Relaxed structures: Fm-3m Cu(100) on Cmce FeSi2(010)

12 cells of Cu(100) on 1 of FeSi2(010), with [011] along [001]; the film is strained by +2.3% and −2.9% in the plane and +0.5% along its normal. The learned potential PET-MAD placed the film on the substrate, for up to three pairs of terminations. DFT then relaxed up to 6 Å on each side of the interface, with the rest of the substrate held and the rest of the film rigid, and the same atoms of each slab alone.

The interface (84 Cu, 48 Fe and 96 Si atoms), relaxed in r2SCAN+rVV10:
228
Lattice="7.7428 0 0 0 9.7996 0 0 0 50.4" pbc="T T F"
Fe 1.546 9.797 7.6
Si 3.542 1.174 7.765
Si 3.542 8.621 7.767
Si 7.362 1.242 8.078
Si 7.357 8.551 8.078
Fe 5.421 0 8.42
Si 1.776 1.273 9.438
Si 1.774 8.525 9.439
Si 2.172 3.665 9.511
Si 2.174 6.131 9.509
Fe 3.91 2.143 9.806
Fe 0.056 2.758 9.843
Fe 0.058 7.04 9.842
Fe 3.909 7.66 9.807
Si 5.63 3.709 10.017
Si 5.63 6.094 10.017
Si 6.017 1.262 10.158
Si 6.016 8.539 10.16
Fe 2.405 -0.001 11.291
Fe 1.46 4.9 11.323
Si 0.382 1.253 11.527
Si 3.539 3.656 11.529
Si 3.539 6.146 11.528
Si 0.384 8.548 11.527
Si 4.248 1.259 11.879
Si 7.335 3.649 11.874
Si 7.335 6.15 11.873
Si 4.248 8.541 11.882
Fe 5.359 4.899 12.168
Fe 6.277 9.797 12.163
Si 2.11 1.243 13.283
Si 1.764 3.659 13.278
Si 1.766 6.14 13.279
Si 2.112 8.556 13.283
Fe 0 2.123 13.62
Fe 3.871 2.776 13.62
Fe 3.871 7.023 13.62
Fe 0 7.676 13.62
Si 5.629 1.241 13.963
Si 5.985 3.659 13.963
Si 5.985 6.141 13.963
Si 5.629 8.559 13.963
Fe 1.452 0 15.105
Fe 2.42 4.9 15.105
Si 3.487 1.257 15.363
Si 0.385 3.643 15.363
Si 0.385 6.157 15.363
Si 3.487 8.543 15.363
Si 7.358 1.257 15.725
Si 4.256 3.643 15.725
Si 4.256 6.157 15.725
Si 7.358 8.543 15.725
Fe 5.323 0 15.982
Fe 6.291 4.9 15.982
Si 1.758 1.241 17.125
Si 2.114 3.659 17.125
Si 2.114 6.141 17.125
Si 1.758 8.559 17.125
Fe 3.871 2.123 17.467
Fe 0 2.776 17.467
Fe 0 7.023 17.467
Fe 3.871 7.676 17.467
Si 5.985 1.241 17.81
Si 5.629 3.659 17.81
Si 5.629 6.141 17.81
Si 5.985 8.559 17.81
Fe 2.42 0 18.953
Fe 1.452 4.9 18.953
Si 0.385 1.257 19.21
Si 3.487 3.643 19.21
Si 3.487 6.157 19.21
Si 0.385 8.543 19.21
Si 4.256 1.257 19.572
Si 7.358 3.643 19.572
Si 7.358 6.157 19.572
Si 4.256 8.543 19.572
Fe 6.291 0 19.83
Fe 5.323 4.9 19.83
Si 2.114 1.241 20.972
Si 1.758 3.659 20.972
Si 1.758 6.141 20.972
Si 2.114 8.559 20.972
Fe 0 2.123 21.315
Fe 3.871 2.776 21.315
Fe 3.871 7.023 21.315
Fe 0 7.676 21.315
Si 5.629 1.241 21.657
Si 5.985 3.659 21.657
Si 5.985 6.141 21.657
Si 5.629 8.559 21.657
Fe 1.452 0 22.8
Fe 2.42 4.9 22.8
Si 3.487 1.257 23.058
Si 0.385 3.643 23.058
Si 0.385 6.157 23.058
Si 3.487 8.543 23.058
Si 7.358 1.257 23.419
Si 4.256 3.643 23.419
Si 4.256 6.157 23.419
Si 7.358 8.543 23.419
Fe 5.323 0 23.677
Fe 6.291 4.9 23.677
Si 1.758 1.241 24.82
Si 2.114 3.659 24.82
Si 2.114 6.141 24.82
Si 1.758 8.559 24.82
Fe 3.871 2.123 25.162
Fe 0 2.776 25.162
Fe 0 7.023 25.162
Fe 3.871 7.676 25.162
Si 5.993 1.237 25.52
Si 5.628 3.652 25.506
Si 5.631 6.134 25.498
Si 5.993 8.561 25.505
Fe 1.444 4.875 26.619
Fe 2.39 9.793 26.695
Si 3.472 3.627 26.906
Si 3.493 6.119 26.859
Si 0.393 8.527 26.928
Si 0.407 1.261 26.972
Si 7.356 6.123 27.237
Si 4.234 8.526 27.243
Si 4.21 1.262 27.265
Si 7.348 3.627 27.279
Fe 5.324 4.876 27.515
Fe 6.28 9.797 27.557
Si 1.76 6.08 28.597
Si 1.722 3.633 28.651
Si 2.153 8.499 28.703
Si 2.126 1.217 28.869
Fe 3.876 6.911 28.917
Fe 7.709 2.169 29.048
Fe 3.847 2.817 28.995
Fe 7.723 7.581 28.952
Si 5.577 8.387 29.23
Si 5.529 1.353 29.27
Si 5.999 3.675 29.399
Si 6.039 6.081 29.354
Cu 7.123 9.79 30.152
Fe 2.375 4.846 30.449
Si 0.47 6.078 30.675
Cu 3.775 8.532 30.742
Cu 1.271 8.543 30.848
Si 0.465 3.635 30.903
Si 4.231 5.963 30.947
Cu 3.775 1.266 30.955
Cu 1.261 1.406 31.173
Si 4.242 3.6 31.18
Fe 6.283 4.871 31.414
Cu 6.465 2.036 31.575
Cu 2.476 6.924 32.229
Cu 5.25 9.659 32.287
Cu 5.221 7.171 32.484
Cu 7.618 7.198 32.463
Cu 2.571 9.639 32.5
Cu 7.689 9.664 32.509
Cu 2.433 3.294 32.751
Cu 7.662 3.424 33.344
Cu 5.154 3.396 33.373
Cu 3.821 5.507 33.706
Cu 3.868 1.316 33.802
Cu 1.235 5.544 33.777
Cu 1.275 1.335 33.863
Cu 6.425 5.622 33.893
Cu 6.404 1.224 33.971
Cu 1.3 8.282 34.011
Cu 3.837 8.316 33.982
Cu 6.404 8.412 34.12
Cu 2.546 4.593 35.606
Cu 2.57 7.009 35.616
Cu 2.561 9.603 35.626
Cu 2.576 2.24 35.665
Cu 5.115 2.252 35.705
Cu 7.727 2.254 35.701
Cu 5.101 4.615 35.659
Cu 7.722 4.611 35.676
Cu 5.114 7.039 35.65
Cu 7.72 7.042 35.651
Cu 0.018 9.615 35.668
Cu 5.083 9.618 35.682
Cu 1.261 0.978 37.452
Cu 3.842 0.978 37.452
Cu 6.423 0.978 37.452
Cu 1.261 3.428 37.452
Cu 3.842 3.428 37.452
Cu 6.423 3.428 37.452
Cu 1.261 5.878 37.452
Cu 3.842 5.878 37.452
Cu 6.423 5.878 37.452
Cu 1.261 8.328 37.452
Cu 3.842 8.328 37.452
Cu 6.423 8.328 37.452
Cu 2.551 2.203 39.215
Cu 5.132 2.203 39.215
Cu 7.713 2.203 39.215
Cu 2.551 4.653 39.215
Cu 5.132 4.653 39.215
Cu 7.713 4.653 39.215
Cu 2.551 7.103 39.215
Cu 5.132 7.103 39.215
Cu 7.713 7.103 39.215
Cu 2.551 9.553 39.215
Cu 5.132 9.553 39.215
Cu 7.713 9.553 39.215
Cu 1.26 0.976 41
Cu 3.841 0.976 41
Cu 6.422 0.976 41
Cu 1.26 3.426 41
Cu 3.841 3.426 41
Cu 6.422 3.426 41
Cu 1.26 5.876 41
Cu 3.841 5.876 41
Cu 6.422 5.876 41
Cu 1.26 8.326 41
Cu 3.841 8.326 41
Cu 6.422 8.326 41
Cu 2.552 2.201 42.727
Cu 5.133 2.201 42.727
Cu 7.713 2.201 42.727
Cu 2.552 4.651 42.727
Cu 5.133 4.651 42.727
Cu 7.713 4.651 42.727
Cu 2.552 7.101 42.727
Cu 5.133 7.101 42.727
Cu 7.713 7.101 42.727
Cu 2.552 9.551 42.727
Cu 5.133 9.551 42.727
Cu 7.713 9.551 42.727

The slab of Cmce FeSi2(010) alone (48 Fe and 96 Si atoms), relaxed in r2SCAN+rVV10:
144
Lattice="7.7428 0 0 0 9.7996 0 0 0 38.4" pbc="T T F"
Fe 1.546 9.797 7.409
Si 3.542 1.174 7.575
Si 3.542 8.621 7.576
Si 7.362 1.242 7.887
Si 7.357 8.551 7.887
Fe 5.421 0 8.229
Si 1.776 1.273 9.247
Si 1.774 8.525 9.248
Si 2.172 3.665 9.32
Si 2.174 6.131 9.318
Fe 3.91 2.143 9.615
Fe 3.909 7.66 9.616
Fe 0.056 2.758 9.652
Fe 0.058 7.04 9.651
Si 5.63 3.709 9.826
Si 5.63 6.094 9.826
Si 6.017 1.262 9.967
Si 6.016 8.539 9.969
Fe 2.405 -0.001 11.1
Fe 1.46 4.9 11.132
Si 0.382 1.253 11.336
Si 3.539 3.656 11.338
Si 3.539 6.146 11.337
Si 0.384 8.548 11.336
Si 4.248 1.259 11.688
Si 7.335 3.649 11.684
Si 7.335 6.15 11.682
Si 4.248 8.541 11.691
Fe 5.359 4.899 11.977
Fe 6.277 9.797 11.973
Si 2.11 1.243 13.093
Si 1.764 3.659 13.088
Si 1.766 6.14 13.089
Si 2.112 8.556 13.092
Fe 0 2.123 13.429
Fe 3.871 2.776 13.429
Fe 3.871 7.023 13.429
Fe 0 7.676 13.429
Si 5.629 1.241 13.772
Si 5.985 3.659 13.772
Si 5.985 6.141 13.772
Si 5.629 8.559 13.772
Fe 1.452 0 14.914
Fe 2.42 4.9 14.914
Si 3.487 1.257 15.172
Si 0.385 3.643 15.172
Si 0.385 6.157 15.172
Si 3.487 8.543 15.172
Si 7.358 1.257 15.534
Si 4.256 3.643 15.534
Si 4.256 6.157 15.534
Si 7.358 8.543 15.534
Fe 5.323 0 15.791
Fe 6.291 4.9 15.791
Si 1.758 1.241 16.934
Si 2.114 3.659 16.934
Si 2.114 6.141 16.934
Si 1.758 8.559 16.934
Fe 3.871 2.123 17.277
Fe 0 2.776 17.277
Fe 0 7.023 17.277
Fe 3.871 7.676 17.277
Si 5.985 1.241 17.619
Si 5.629 3.659 17.619
Si 5.629 6.141 17.619
Si 5.985 8.559 17.619
Fe 2.42 0 18.762
Fe 1.452 4.9 18.762
Si 0.385 1.257 19.02
Si 3.487 3.643 19.02
Si 3.487 6.157 19.02
Si 0.385 8.543 19.02
Si 4.256 1.257 19.381
Si 7.358 3.643 19.381
Si 7.358 6.157 19.381
Si 4.256 8.543 19.381
Fe 6.291 0 19.639
Fe 5.323 4.9 19.639
Si 2.114 1.241 20.782
Si 1.758 3.659 20.782
Si 1.758 6.141 20.782
Si 2.114 8.559 20.782
Fe 0 2.123 21.124
Fe 3.871 2.776 21.124
Fe 3.871 7.023 21.124
Fe 0 7.676 21.124
Si 5.629 1.241 21.466
Si 5.985 3.659 21.466
Si 5.985 6.141 21.466
Si 5.629 8.559 21.466
Fe 1.452 0 22.609
Fe 2.42 4.9 22.609
Si 3.487 1.257 22.867
Si 0.385 3.643 22.867
Si 0.385 6.157 22.867
Si 3.487 8.543 22.867
Si 7.358 1.257 23.229
Si 4.256 3.643 23.229
Si 4.256 6.157 23.229
Si 7.358 8.543 23.229
Fe 5.323 0 23.486
Fe 6.291 4.9 23.486
Si 1.758 1.241 24.629
Si 2.114 3.659 24.629
Si 2.114 6.141 24.629
Si 1.758 8.559 24.629
Fe 3.871 2.123 24.971
Fe 0 2.776 24.971
Fe 0 7.023 24.971
Fe 3.871 7.676 24.971
Si 5.989 1.24 25.311
Si 5.624 3.659 25.319
Si 5.624 6.14 25.319
Si 5.989 8.559 25.311
Fe 2.411 0 26.422
Fe 1.449 4.9 26.45
Si 0.417 1.247 26.731
Si 3.474 3.642 26.73
Si 3.474 6.157 26.731
Si 0.417 8.553 26.731
Si 4.206 1.252 27.059
Si 7.353 3.647 27.081
Si 7.353 6.153 27.081
Si 4.206 8.548 27.059
Fe 6.293 0 27.339
Fe 5.329 4.9 27.347
Si 2.112 1.212 28.54
Si 1.722 3.648 28.478
Si 1.722 6.151 28.478
Si 2.112 8.587 28.54
Fe 7.691 2.132 28.767
Fe 3.845 2.757 28.812
Fe 3.845 7.042 28.812
Fe 7.691 7.667 28.767
Si 5.561 1.323 29.026
Si 5.561 8.477 29.026
Si 5.99 3.651 29.21
Si 5.99 6.148 29.21
Fe 2.317 4.9 30.236
Si 0.359 3.648 30.541
Si 0.359 6.152 30.541
Si 4.217 3.725 30.868
Si 4.217 6.074 30.868
Fe 6.205 4.9 31.091

The strained slab of Fm-3m Cu(100) alone (84 Cu atoms), relaxed in r2SCAN+rVV10:
84
Lattice="7.7428 0 0 0 9.7996 0 0 0 24" pbc="T T F"
Cu 2.519 1.264 6.717
Cu 5.1 1.264 6.717
Cu 7.681 1.265 6.717
Cu 2.52 3.714 6.717
Cu 5.101 3.714 6.716
Cu 7.682 3.715 6.717
Cu 2.518 6.164 6.717
Cu 5.099 6.164 6.717
Cu 7.68 6.165 6.717
Cu 2.519 8.614 6.717
Cu 5.1 8.614 6.717
Cu 7.681 8.615 6.717
Cu 1.228 0.04 8.435
Cu 3.809 0.039 8.435
Cu 6.391 0.04 8.435
Cu 1.229 2.489 8.435
Cu 3.81 2.489 8.434
Cu 6.391 2.49 8.435
Cu 1.229 4.939 8.435
Cu 3.81 4.939 8.435
Cu 6.39 4.94 8.435
Cu 1.228 7.389 8.435
Cu 3.809 7.389 8.435
Cu 6.39 7.389 8.435
Cu 2.519 1.265 10.218
Cu 5.1 1.265 10.217
Cu 7.681 1.265 10.218
Cu 2.519 3.715 10.217
Cu 5.1 3.715 10.218
Cu 7.681 3.715 10.217
Cu 2.519 6.164 10.217
Cu 5.1 6.165 10.218
Cu 7.681 6.165 10.217
Cu 2.519 8.614 10.217
Cu 5.099 8.614 10.217
Cu 7.68 8.614 10.218
Cu 1.228 0.04 12.001
Cu 3.809 0.04 12.001
Cu 6.39 0.04 12.001
Cu 1.228 2.49 12.001
Cu 3.809 2.49 12.001
Cu 6.39 2.49 12.001
Cu 1.228 4.94 12.001
Cu 3.809 4.94 12.001
Cu 6.39 4.94 12.001
Cu 1.228 7.389 12.001
Cu 3.809 7.389 12.001
Cu 6.39 7.389 12.001
Cu 2.518 1.265 13.764
Cu 5.099 1.265 13.764
Cu 7.68 1.265 13.764
Cu 2.518 3.715 13.764
Cu 5.099 3.715 13.764
Cu 7.68 3.715 13.764
Cu 2.518 6.165 13.764
Cu 5.099 6.165 13.764
Cu 7.68 6.165 13.764
Cu 2.518 8.615 13.764
Cu 5.099 8.615 13.764
Cu 7.68 8.615 13.764
Cu 1.228 0.038 15.549
Cu 3.809 0.038 15.549
Cu 6.39 0.038 15.549
Cu 1.228 2.488 15.549
Cu 3.809 2.488 15.549
Cu 6.39 2.488 15.549
Cu 1.228 4.938 15.549
Cu 3.809 4.938 15.549
Cu 6.39 4.938 15.549
Cu 1.228 7.388 15.549
Cu 3.809 7.388 15.549
Cu 6.39 7.388 15.549
Cu 2.519 1.263 17.276
Cu 5.1 1.263 17.276
Cu 7.681 1.263 17.276
Cu 2.519 3.713 17.276
Cu 5.1 3.713 17.276
Cu 7.681 3.713 17.276
Cu 2.519 6.163 17.276
Cu 5.1 6.163 17.276
Cu 7.681 6.163 17.276
Cu 2.519 8.613 17.276
Cu 5.1 8.613 17.276
Cu 7.681 8.613 17.276

The interface (84 Cu, 48 Fe and 96 Si atoms), relaxed in r2SCAN+rVV10:
228
Lattice="7.7428 0 0 0 9.7996 0 0 0 50.4" pbc="T T F"
Si 2.115 1.288 7.656
Si 1.759 3.605 7.652
Fe 7.724 2.141 7.964
Fe 3.892 2.757 7.969
Si 5.615 1.216 8.222
Si 6.005 3.678 8.224
Fe 1.499 0.002 9.4
Fe 2.372 4.897 9.396
Si 3.567 1.244 9.606
Si 0.306 3.652 9.601
Si 0.396 6.089 9.616
Si 3.479 8.603 9.612
Si 4.258 6.197 9.879
Si 7.357 8.507 9.886
Si 7.352 1.222 9.957
Si 4.264 3.676 9.955
Fe 6.223 4.95 10.227
Fe 5.391 9.748 10.228
Si 1.772 1.236 11.344
Si 2.103 3.664 11.339
Si 2.129 6.145 11.344
Si 1.746 8.553 11.345
Fe 3.866 2.138 11.713
Fe 0.006 2.765 11.71
Fe 7.739 7.009 11.704
Fe 3.879 7.691 11.706
Si 5.976 1.234 12.023
Si 5.635 3.668 12.021
Si 5.601 6.153 12.038
Si 6.015 8.549 12.041
Fe 2.413 0.002 13.187
Fe 1.458 4.897 13.187
Si 0.385 1.257 13.424
Si 3.487 3.643 13.424
Si 3.487 6.157 13.424
Si 0.385 8.543 13.424
Si 4.256 1.257 13.786
Si 7.358 3.643 13.786
Si 7.358 6.157 13.786
Si 4.256 8.543 13.786
Fe 6.291 0 14.043
Fe 5.323 4.9 14.043
Si 2.114 1.241 15.186
Si 1.758 3.659 15.186
Si 1.758 6.141 15.186
Si 2.114 8.559 15.186
Fe 0 2.123 15.528
Fe 3.871 2.776 15.528
Fe 3.871 7.023 15.528
Fe 0 7.676 15.528
Si 5.629 1.241 15.871
Si 5.985 3.659 15.871
Si 5.985 6.141 15.871
Si 5.629 8.559 15.871
Fe 1.452 0 17.013
Fe 2.42 4.9 17.013
Si 3.487 1.257 17.271
Si 0.385 3.643 17.271
Si 0.385 6.157 17.271
Si 3.487 8.543 17.271
Si 7.358 1.257 17.633
Si 4.256 3.643 17.633
Si 4.256 6.157 17.633
Si 7.358 8.543 17.633
Fe 5.323 0 17.89
Fe 6.291 4.9 17.89
Si 1.758 1.241 19.033
Si 2.114 3.659 19.033
Si 2.114 6.141 19.033
Si 1.758 8.559 19.033
Fe 3.871 2.123 19.376
Fe 0 2.776 19.376
Fe 0 7.023 19.376
Fe 3.871 7.676 19.376
Si 5.985 1.241 19.718
Si 5.629 3.659 19.718
Si 5.629 6.141 19.718
Si 5.985 8.559 19.718
Fe 2.42 0 20.861
Fe 1.452 4.9 20.861
Si 0.385 1.257 21.119
Si 3.487 3.643 21.119
Si 3.487 6.157 21.119
Si 0.385 8.543 21.119
Si 4.256 1.257 21.48
Si 7.358 3.643 21.48
Si 7.358 6.157 21.48
Si 4.256 8.543 21.48
Fe 6.291 0 21.738
Fe 5.323 4.9 21.738
Si 2.114 1.241 22.881
Si 1.758 3.659 22.881
Si 1.758 6.141 22.881
Si 2.114 8.559 22.881
Fe 0 2.123 23.223
Fe 3.871 2.776 23.223
Fe 3.871 7.023 23.223
Fe 0 7.676 23.223
Si 5.629 1.241 23.565
Si 5.985 3.659 23.565
Si 5.985 6.141 23.565
Si 5.629 8.559 23.565
Fe 1.452 0 24.708
Fe 2.42 4.9 24.708
Si 3.487 1.257 24.966
Si 0.385 3.643 24.966
Si 0.385 6.157 24.966
Si 3.487 8.543 24.966
Si 7.352 1.27 25.348
Si 4.26 3.627 25.343
Si 4.256 6.145 25.31
Si 7.354 8.56 25.313
Fe 5.326 0.009 25.593
Fe 6.288 4.891 25.58
Si 1.733 1.254 26.732
Si 2.139 3.635 26.715
Si 2.101 6.13 26.699
Si 1.768 8.574 26.711
Fe 7.731 7.042 27.029
Fe 3.881 7.668 27.037
Fe 3.871 2.102 27.107
Fe 0.004 2.784 27.103
Si 5.616 3.636 27.433
Si 5.626 6.126 27.38
Si 5.981 8.574 27.402
Si 6 1.253 27.466
Fe 2.401 0.046 28.515
Fe 1.462 4.845 28.482
Si 3.478 6.08 28.706
Si 0.382 8.621 28.731
Si 3.42 3.589 28.922
Si 0.447 1.314 28.968
Si 7.404 6.137 29.076
Si 4.221 8.556 29.122
Si 4.262 1.228 29.299
Si 7.352 3.676 29.256
Fe 5.317 4.872 29.38
Fe 6.277 0.022 29.457
Si 1.712 6.069 30.373
Si 2.149 8.562 30.395
Fe 3.818 6.945 30.698
Fe 0.038 7.711 30.705
Cu 5.847 2.595 30.85
Si 5.988 6.195 31
Si 5.614 8.486 31.142
Cu 3.277 2.565 31.223
Cu 0.602 2.415 31.3
Cu 4.685 0.676 31.922
Cu 7.25 0.188 32.006
Cu 4.527 4.636 32.032
Cu 2.039 0.317 32.09
Cu 7.142 4.498 32.149
Cu 1.989 4.593 32.147
Cu 1.962 7.243 32.411
Cu 7.122 7.106 32.799
Cu 4.6 7.195 32.817
Cu 0.749 1.146 33.948
Cu 3.385 1.146 33.947
Cu 5.785 3.44 33.892
Cu 0.689 3.467 33.923
Cu 3.281 3.477 33.891
Cu 5.972 1.148 33.961
Cu 0.727 8.571 34.022
Cu 3.216 8.581 34.033
Cu 0.764 5.849 34.095
Cu 3.217 5.864 34.065
Cu 5.889 8.634 34.103
Cu 5.844 5.762 34.181
Cu 4.564 7.218 35.739
Cu 7.163 7.208 35.749
Cu 2.02 2.309 35.776
Cu 4.599 2.303 35.785
Cu 7.175 2.313 35.78
Cu 2 4.708 35.831
Cu 4.533 4.701 35.842
Cu 7.179 4.701 35.836
Cu 1.992 7.22 35.773
Cu 2.003 9.699 35.815
Cu 4.571 9.693 35.82
Cu 7.194 9.697 35.836
Cu 0.712 1.08 37.593
Cu 3.292 1.08 37.593
Cu 5.873 1.08 37.593
Cu 0.712 3.529 37.593
Cu 3.292 3.529 37.593
Cu 5.873 3.529 37.593
Cu 0.712 5.979 37.593
Cu 3.292 5.979 37.593
Cu 5.873 5.979 37.593
Cu 0.712 8.429 37.593
Cu 3.292 8.429 37.593
Cu 5.873 8.429 37.593
Cu 2.002 2.305 39.356
Cu 4.582 2.305 39.356
Cu 7.163 2.305 39.356
Cu 2.002 4.755 39.356
Cu 4.582 4.755 39.356
Cu 7.163 4.755 39.356
Cu 2.002 7.205 39.356
Cu 4.582 7.205 39.356
Cu 7.163 7.205 39.356
Cu 2.002 9.655 39.356
Cu 4.582 9.655 39.356
Cu 7.163 9.655 39.356
Cu 0.711 1.078 41.141
Cu 3.292 1.078 41.141
Cu 5.873 1.078 41.141
Cu 0.711 3.528 41.141
Cu 3.292 3.528 41.141
Cu 5.873 3.528 41.141
Cu 0.711 5.978 41.141
Cu 3.292 5.978 41.141
Cu 5.873 5.978 41.141
Cu 0.711 8.428 41.141
Cu 3.292 8.428 41.141
Cu 5.873 8.428 41.141
Cu 2.002 2.303 42.868
Cu 4.583 2.303 42.868
Cu 7.164 2.303 42.868
Cu 2.002 4.753 42.868
Cu 4.583 4.753 42.868
Cu 7.164 4.753 42.868
Cu 2.002 7.203 42.868
Cu 4.583 7.203 42.868
Cu 7.164 7.203 42.868
Cu 2.002 9.653 42.868
Cu 4.583 9.653 42.868
Cu 7.164 9.653 42.868

The slab of Cmce FeSi2(010) alone (48 Fe and 96 Si atoms), relaxed in r2SCAN+rVV10:
144
Lattice="7.7428 0 0 0 9.7996 0 0 0 38.4" pbc="T T F"
Si 2.115 1.288 7.485
Si 1.759 3.605 7.481
Fe 7.724 2.141 7.793
Fe 3.892 2.757 7.798
Si 5.615 1.216 8.051
Si 6.005 3.678 8.053
Fe 1.499 0.002 9.229
Fe 2.372 4.897 9.225
Si 3.567 1.244 9.435
Si 0.306 3.652 9.43
Si 0.396 6.089 9.445
Si 3.479 8.603 9.441
Si 4.258 6.197 9.708
Si 7.357 8.507 9.715
Si 7.352 1.222 9.786
Si 4.264 3.676 9.784
Fe 6.223 4.95 10.056
Fe 5.391 9.748 10.057
Si 1.772 1.236 11.173
Si 2.103 3.664 11.168
Si 2.129 6.145 11.173
Si 1.746 8.553 11.174
Fe 3.866 2.138 11.541
Fe 0.006 2.765 11.539
Fe 7.739 7.009 11.533
Fe 3.879 7.691 11.535
Si 5.976 1.234 11.852
Si 5.635 3.668 11.85
Si 5.601 6.153 11.867
Si 6.015 8.549 11.87
Fe 2.413 0.002 13.016
Fe 1.458 4.897 13.016
Si 0.385 1.257 13.253
Si 3.487 3.643 13.253
Si 3.487 6.157 13.253
Si 0.385 8.543 13.253
Si 4.256 1.257 13.614
Si 7.358 3.643 13.614
Si 7.358 6.157 13.614
Si 4.256 8.543 13.614
Fe 6.291 0 13.872
Fe 5.323 4.9 13.872
Si 2.114 1.241 15.015
Si 1.758 3.659 15.015
Si 1.758 6.141 15.015
Si 2.114 8.559 15.015
Fe 0 2.123 15.357
Fe 3.871 2.776 15.357
Fe 3.871 7.023 15.357
Fe 0 7.676 15.357
Si 5.629 1.241 15.7
Si 5.985 3.659 15.7
Si 5.985 6.141 15.7
Si 5.629 8.559 15.7
Fe 1.452 0 16.842
Fe 2.42 4.9 16.842
Si 3.487 1.257 17.1
Si 0.385 3.643 17.1
Si 0.385 6.157 17.1
Si 3.487 8.543 17.1
Si 7.358 1.257 17.462
Si 4.256 3.643 17.462
Si 4.256 6.157 17.462
Si 7.358 8.543 17.462
Fe 5.323 0 17.72
Fe 6.291 4.9 17.72
Si 1.758 1.241 18.862
Si 2.114 3.659 18.862
Si 2.114 6.141 18.862
Si 1.758 8.559 18.862
Fe 3.871 2.123 19.205
Fe 0 2.776 19.205
Fe 0 7.023 19.205
Fe 3.871 7.676 19.205
Si 5.985 1.241 19.547
Si 5.629 3.659 19.547
Si 5.629 6.141 19.547
Si 5.985 8.559 19.547
Fe 2.42 0 20.69
Fe 1.452 4.9 20.69
Si 0.385 1.257 20.947
Si 3.487 3.643 20.947
Si 3.487 6.157 20.947
Si 0.385 8.543 20.947
Si 4.256 1.257 21.309
Si 7.358 3.643 21.309
Si 7.358 6.157 21.309
Si 4.256 8.543 21.309
Fe 6.291 0 21.567
Fe 5.323 4.9 21.567
Si 2.114 1.241 22.71
Si 1.758 3.659 22.71
Si 1.758 6.141 22.71
Si 2.114 8.559 22.71
Fe 0 2.123 23.052
Fe 3.871 2.776 23.052
Fe 3.871 7.023 23.052
Fe 0 7.676 23.052
Si 5.629 1.241 23.394
Si 5.985 3.659 23.394
Si 5.985 6.141 23.394
Si 5.629 8.559 23.394
Fe 1.452 0 24.537
Fe 2.42 4.9 24.537
Si 3.487 1.257 24.795
Si 0.385 3.643 24.795
Si 0.385 6.157 24.795
Si 3.487 8.543 24.795
Si 7.357 1.26 25.154
Si 4.258 3.639 25.154
Si 4.255 6.155 25.157
Si 7.36 8.544 25.158
Fe 6.283 4.901 25.416
Fe 5.332 9.799 25.416
Si 1.74 1.25 26.552
Si 2.131 3.65 26.552
Si 2.114 6.132 26.561
Si 1.758 8.567 26.561
Fe 3.873 2.112 26.898
Fe 7.741 2.788 26.898
Fe 7.736 7.026 26.901
Fe 3.878 7.673 26.901
Si 6.011 1.252 27.249
Si 5.602 3.648 27.248
Si 5.625 6.134 27.251
Si 5.989 8.565 27.251
Fe 2.397 0.04 28.359
Fe 1.474 4.861 28.359
Si 3.465 6.126 28.648
Si 0.406 8.574 28.648
Si 0.411 1.28 28.7
Si 3.46 3.62 28.7
Si 4.296 1.172 28.974
Si 7.317 3.728 28.974
Si 7.413 6.154 28.999
Si 4.2 8.545 28.999
Fe 5.335 4.908 29.245
Fe 6.278 9.791 29.245
Si 1.723 6.116 30.334
Si 2.148 8.584 30.334
Fe 3.851 7.036 30.655
Fe 0.02 7.663 30.656
Si 6.007 6.205 30.968
Si 5.606 8.494 30.967
